Relaxed structures: Fm-3m Pt(100) on P-43m Cu3NbSe4(110)

6 cells of Pt(100) on 1 of Cu3NbSe4(110), with [011] along [001]; the film is strained by +1.0% and −4.8% in the plane and +2.6% along its normal. The learned potential PET-MAD placed the film on the substrate, for up to three pairs of terminations. DFT then relaxed up to 6 Å on each side of the interface, with the rest of the substrate held and the rest of the film rigid, and the same atoms of each slab alone.

The interface (Cu18Nb6Pt36Se24), relaxed in r2SCAN+rVV10:
84
Lattice="5.6223 0 0 0 7.9511 0 0 0 48" pbc="T T F"
Se 4.296 0.237 6.771
Cu 3.053 2.118 7.265
Se 1.396 5.998 8.742
Nb 2.812 7.944 8.741
Cu 0.006 0.035 8.789
Se 1.383 2.058 8.88
Cu 2.759 5.951 10.738
Cu 2.852 1.959 10.801
Se 4.225 3.978 10.757
Se 4.208 7.911 10.755
Se 1.397 1.975 12.753
Cu 0 3.976 12.753
Nb 2.811 3.976 12.753
Se 1.397 5.976 12.753
Se 4.226 0 14.728
Cu 2.811 1.988 14.741
Cu 2.811 5.963 14.741
Se 4.226 3.976 14.753
Cu 0 0 16.728
Nb 2.811 0 16.728
Se 1.397 2 16.728
Se 1.397 5.951 16.728
Se 4.226 0 18.729
Cu 2.811 1.988 18.716
Se 4.226 3.976 18.704
Cu 2.811 5.963 18.716
Se 1.397 1.975 20.704
Cu 0 3.976 20.704
Nb 2.811 3.976 20.704
Se 1.397 5.976 20.704
Se 4.226 0 22.679
Cu 2.811 1.988 22.692
Se 4.226 3.976 22.704
Cu 2.811 5.963 22.692
Cu 0 0 24.679
Nb 2.811 0 24.679
Se 1.397 2 24.679
Se 1.397 5.951 24.679
Cu 2.917 5.87 26.579
Se 4.239 7.929 26.633
Cu 2.8 1.978 26.743
Se 4.192 3.926 26.932
Se 0.978 2.072 28.343
Se 1.415 5.995 28.469
Nb 2.698 3.915 29
Cu 5.402 4.174 29.051
Cu 2.807 1.112 29.345
Se 4.738 7.451 29.704
Pt 1.104 2.736 30.948
Pt 4.1 5.445 30.945
Pt 3.949 2.793 31.005
Pt 1.357 5.443 30.973
Pt 0.753 0.131 31.384
Pt 3.434 0.155 31.55
Pt 2.462 4.14 33.108
Pt 5.309 4.13 33.062
Pt 2.107 1.534 33.326
Pt 4.968 1.531 33.356
Pt 2.12 6.735 33.392
Pt 4.974 6.729 33.37
Pt 3.518 0.167 35.349
Pt 0.755 2.829 35.302
Pt 3.57 2.829 35.285
Pt 0.753 5.429 35.312
Pt 3.576 5.435 35.305
Pt 0.712 0.162 35.387
Pt 2.125 1.483 37.343
Pt 4.936 1.483 37.343
Pt 2.125 4.134 37.343
Pt 4.936 4.134 37.343
Pt 2.125 6.784 37.343
Pt 4.936 6.784 37.343
Pt 0.719 0.157 39.353
Pt 3.53 0.157 39.353
Pt 0.719 2.808 39.353
Pt 3.53 2.808 39.353
Pt 0.719 5.458 39.353
Pt 3.53 5.458 39.353
Pt 2.124 1.485 41.317
Pt 4.936 1.485 41.317
Pt 2.124 4.135 41.317
Pt 4.936 4.135 41.317
Pt 2.124 6.785 41.317
Pt 4.936 6.785 41.317

The strained slab of Fm-3m Pt(100) alone (Pt36), relaxed in r2SCAN+rVV10:
36
Lattice="5.6223 0 0 0 7.9511 0 0 0 23.04" pbc="T T F"
Pt 0.779 0.159 6.528
Pt 3.59 0.159 6.528
Pt 0.773 2.81 6.528
Pt 3.584 2.81 6.528
Pt 0.775 5.46 6.528
Pt 3.586 5.46 6.528
Pt 2.182 1.484 8.502
Pt 4.993 1.484 8.502
Pt 2.18 4.135 8.502
Pt 4.991 4.135 8.502
Pt 2.183 6.785 8.502
Pt 4.994 6.785 8.502
Pt 0.778 0.159 10.507
Pt 3.589 0.159 10.507
Pt 0.776 2.809 10.507
Pt 3.587 2.809 10.507
Pt 0.776 5.459 10.507
Pt 3.587 5.459 10.507
Pt 2.183 1.483 12.522
Pt 4.994 1.483 12.522
Pt 2.183 4.133 12.522
Pt 4.994 4.133 12.522
Pt 2.183 6.784 12.522
Pt 4.994 6.784 12.522
Pt 0.778 0.157 14.532
Pt 3.589 0.157 14.532
Pt 0.778 2.807 14.532
Pt 3.589 2.807 14.532
Pt 0.778 5.457 14.532
Pt 3.589 5.457 14.532
Pt 2.183 1.484 16.497
Pt 4.994 1.484 16.497
Pt 2.183 4.134 16.497
Pt 4.994 4.134 16.497
Pt 2.183 6.785 16.497
Pt 4.994 6.785 16.497
